Relaxed structures: Fm-3m SrS(100) on Immm CsS(011)

8 cells of SrS(100) on 5 of CsS(011), with [01-3] along [31-1]; the film is strained by +2.9% and −1.1% in the plane and −0.1% along its normal. The learned potential PET-MAD placed the film on the substrate, for up to three pairs of terminations. DFT then relaxed up to 6 Å on each side of the interface, with the rest of the substrate held and the rest of the film rigid, and the same atoms of each slab alone.

The interface (40 Cs, 88 S and 48 Sr atoms), relaxed in r2SCAN+rVV10:
176
Lattice="-7.6976 -5.7597 0 10.2635 -11.5195 0 0 0 51.2" pbc="T T F"
Cs 2.562 -14.729 6.869
Cs -0.004 -8.969 6.869
Cs 5.128 -8.969 6.869
Cs -2.57 -3.21 6.869
Cs 2.562 -3.21 6.869
S -2.573 -11.218 7.372
S 2.559 -11.218 7.372
S 7.69 -11.218 7.372
S -5.139 -5.458 7.372
S -0.007 -5.458 7.372
S -2.573 -9.886 9.018
S 2.559 -9.886 9.018
S 7.691 -9.886 9.018
S -5.139 -4.126 9.018
S -0.007 -4.126 9.018
Cs -0.007 -12.169 9.52
Cs 5.125 -12.169 9.52
Cs -2.573 -6.41 9.52
Cs 2.559 -6.41 9.52
Cs -0.007 -0.65 9.52
Cs -2.566 -10.05 12.515
Cs 2.566 -10.05 12.515
Cs 7.698 -10.05 12.515
Cs -5.132 -4.29 12.515
Cs 0 -4.29 12.515
S 0 -12.334 13.035
S 5.132 -12.334 13.035
S -2.566 -6.574 13.035
S 2.566 -6.574 13.035
S 0 -0.814 13.035
S 2.566 -16.754 14.659
S 0 -10.994 14.659
S 5.132 -10.994 14.659
S -2.566 -5.234 14.659
S 2.566 -5.234 14.659
Cs 2.566 -13.278 15.179
Cs 7.698 -13.278 15.179
Cs -5.132 -7.518 15.179
Cs 0 -7.518 15.179
Cs 5.132 -7.518 15.179
Cs 2.566 -16.904 18.17
Cs 0 -11.144 18.17
Cs 5.132 -11.144 18.17
Cs -2.566 -5.384 18.17
Cs 2.566 -5.384 18.17
S 2.566 -13.428 18.69
S 7.698 -13.428 18.69
S -5.132 -7.668 18.69
S 0 -7.668 18.69
S 5.132 -7.668 18.69
S 2.566 -12.088 20.314
S 7.698 -12.088 20.314
S -5.132 -6.328 20.314
S 0 -6.328 20.314
S 5.132 -6.328 20.314
Cs 0 -14.372 20.834
Cs 5.132 -14.372 20.834
Cs -2.566 -8.613 20.834
Cs 2.566 -8.613 20.834
Cs 0 -2.853 20.834
Cs 7.725 -12.292 23.841
Cs -5.089 -6.453 23.801
Cs 0.018 -6.496 23.841
Cs 2.485 -12.353 23.903
Cs 5.059 -6.595 23.922
S -2.553 -8.754 24.212
S 2.423 -8.824 24.21
S 5.168 -14.475 24.291
S 7.609 -8.811 24.271
S 0.103 -2.999 24.275
S -2.555 -7.49 25.904
S 0.062 -1.722 25.955
S -0.057 -13.529 26.129
S 5.115 -13.358 26.097
Cs 5.014 -9.976 26.109
S 2.525 -7.79 26.06
Cs 2.568 -15.685 26.151
Cs -2.502 -4.055 26.22
Cs 2.664 -4.064 26.197
Cs -0.09 -9.871 26.265
S -4.951 -4.462 29.249
Sr 0.931 -1.259 29.243
Sr 3.023 -13.97 29.344
Sr 7.055 -13.353 29.286
S 4.745 -11.464 29.323
S 8.888 -10.841 29.273
Sr 6.612 -8.9 29.306
S -0.838 -3.801 29.328
S 0.597 -12.153 29.352
Sr 2.356 -9.668 29.401
S -4.372 -8.828 29.407
S -0.149 -8.053 29.405
S 4.097 -7.207 29.372
Sr -2.599 -6.357 29.363
Sr -1.912 -10.519 29.534
Sr 1.568 -5.582 29.494
S 2.958 -14.08 32.291
S 7.086 -13.385 32.274
Sr 0.565 -12.28 32.338
Sr 4.732 -11.543 32.313
Sr 8.878 -10.861 32.277
S 2.313 -9.759 32.346
S 6.504 -9.028 32.304
S -2.554 -6.225 32.322
Sr -4.943 -4.413 32.266
Sr -0.802 -3.683 32.307
S 0.973 -1.171 32.283
S -1.889 -10.509 32.393
Sr -4.338 -8.718 32.36
Sr -0.134 -8.002 32.371
Sr 4.074 -7.273 32.356
S 1.622 -5.496 32.373
Sr 2.929 -14.107 35.328
Sr 7.098 -13.387 35.328
S 0.523 -12.307 35.328
S 4.693 -11.587 35.328
S 8.862 -10.867 35.328
Sr -1.883 -10.507 35.328
Sr 2.287 -9.787 35.328
Sr 6.457 -9.067 35.328
S -4.288 -8.707 35.328
S -0.118 -7.987 35.328
S 4.051 -7.267 35.328
Sr -2.524 -6.187 35.328
Sr 1.646 -5.467 35.328
S -4.929 -4.387 35.328
S -0.76 -3.667 35.328
Sr 1.004 -1.147 35.328
S 2.929 -14.107 38.339
S 7.098 -13.387 38.339
Sr 0.523 -12.307 38.339
Sr 4.693 -11.587 38.339
Sr 8.862 -10.867 38.339
S -1.883 -10.507 38.339
S 2.287 -9.787 38.339
S 6.457 -9.067 38.339
Sr -4.288 -8.707 38.339
Sr -0.118 -7.987 38.339
Sr 4.051 -7.267 38.339
S -2.524 -6.187 38.339
S 1.646 -5.467 38.339
Sr -4.929 -4.387 38.339
Sr -0.76 -3.667 38.339
S 1.004 -1.147 38.339
S 0.525 -12.306 41.337
S 4.694 -11.586 41.337
S 8.864 -10.866 41.337
S -4.286 -8.706 41.337
S -0.117 -7.986 41.337
S 4.053 -7.266 41.337
S -4.928 -4.386 41.337
S -0.758 -3.666 41.337
Sr 2.934 -14.103 41.351
Sr 7.103 -13.383 41.351
Sr -1.877 -10.504 41.351
Sr 2.292 -9.784 41.351
Sr 6.462 -9.063 41.351
Sr -2.519 -6.184 41.351
Sr 1.651 -5.464 41.351
Sr 1.009 -1.144 41.351
S 2.931 -14.107 44.329
S 7.101 -13.387 44.329
Sr 0.526 -12.307 44.281
Sr 4.696 -11.587 44.281
Sr 8.866 -10.867 44.281
S -1.88 -10.507 44.329
S 2.29 -9.787 44.329
S 6.459 -9.067 44.329
Sr -4.285 -8.707 44.281
Sr -0.115 -7.987 44.281
Sr 4.055 -7.268 44.281
S -2.521 -6.187 44.329
S 1.648 -5.467 44.329
Sr -4.926 -4.388 44.281
Sr -0.757 -3.668 44.281
S 1.007 -1.147 44.329

The strained slab of Fm-3m SrS(100) alone (48 S and 48 Sr atoms), relaxed in r2SCAN+rVV10:
96
Lattice="-7.6976 -5.7597 0 10.2635 -11.5195 0 0 0 28" pbc="T T F"
S 0.525 -12.307 6.502
S 4.694 -11.586 6.502
S 8.864 -10.866 6.503
S -4.287 -8.706 6.502
S -0.117 -7.985 6.501
S 4.053 -7.266 6.502
S -4.928 -4.386 6.503
S -0.759 -3.666 6.502
Sr 2.932 -14.106 6.551
Sr 7.101 -13.387 6.551
Sr -1.882 -10.508 6.551
Sr 2.29 -9.784 6.552
Sr 6.46 -9.065 6.552
Sr -2.524 -6.188 6.552
Sr 1.646 -5.469 6.551
Sr 1.006 -1.147 6.551
S 2.927 -14.104 9.499
S 7.097 -13.385 9.498
Sr 0.523 -12.305 9.482
Sr 4.692 -11.585 9.482
Sr 8.861 -10.866 9.483
S -1.884 -10.505 9.499
S 2.285 -9.784 9.5
S 6.455 -9.064 9.499
Sr -4.288 -8.707 9.482
Sr -0.119 -7.986 9.482
Sr 4.05 -7.266 9.483
S -2.526 -6.186 9.499
S 1.644 -5.466 9.5
Sr -4.93 -4.387 9.483
Sr -0.76 -3.667 9.483
S 1.003 -1.146 9.498
Sr 2.927 -14.106 12.498
Sr 7.097 -13.386 12.498
S 0.522 -12.306 12.498
S 4.691 -11.586 12.498
S 8.861 -10.866 12.498
Sr -1.884 -10.506 12.498
Sr 2.286 -9.786 12.498
Sr 6.456 -9.066 12.498
S -4.289 -8.706 12.498
S -0.12 -7.986 12.498
S 4.05 -7.266 12.498
Sr -2.525 -6.186 12.498
Sr 1.644 -5.466 12.498
S -4.931 -4.386 12.498
S -0.761 -3.666 12.498
Sr 1.003 -1.146 12.498
S 2.927 -14.106 15.508
S 7.097 -13.386 15.508
Sr 0.522 -12.306 15.508
Sr 4.691 -11.586 15.508
Sr 8.861 -10.866 15.508
S -1.884 -10.506 15.508
S 2.286 -9.786 15.508
S 6.456 -9.066 15.508
Sr -4.289 -8.706 15.508
Sr -0.12 -7.986 15.508
Sr 4.05 -7.266 15.508
S -2.525 -6.186 15.508
S 1.644 -5.466 15.508
Sr -4.931 -4.386 15.508
Sr -0.761 -3.666 15.508
S 1.003 -1.146 15.508
Sr 2.933 -14.102 18.52
Sr 7.102 -13.382 18.52
S 0.524 -12.305 18.506
S 4.693 -11.585 18.506
S 8.863 -10.865 18.506
Sr -1.878 -10.503 18.52
Sr 2.291 -9.783 18.52
Sr 6.461 -9.063 18.52
S -4.287 -8.705 18.506
S -0.118 -7.985 18.506
S 4.052 -7.265 18.506
Sr -2.52 -6.183 18.52
Sr 1.65 -5.463 18.52
S -4.929 -4.385 18.506
S -0.759 -3.665 18.506
Sr 1.008 -1.143 18.52
S 2.93 -14.106 21.499
S 7.1 -13.386 21.499
Sr 0.525 -12.306 21.45
Sr 4.695 -11.586 21.45
Sr 8.864 -10.866 21.45
S -1.881 -10.506 21.499
S 2.289 -9.786 21.499
S 6.458 -9.066 21.499
Sr -4.286 -8.706 21.45
Sr -0.116 -7.986 21.45
Sr 4.053 -7.267 21.45
S -2.522 -6.186 21.499
S 1.647 -5.466 21.499
Sr -4.927 -4.387 21.45
Sr -0.758 -3.667 21.45
S 1.006 -1.146 21.499
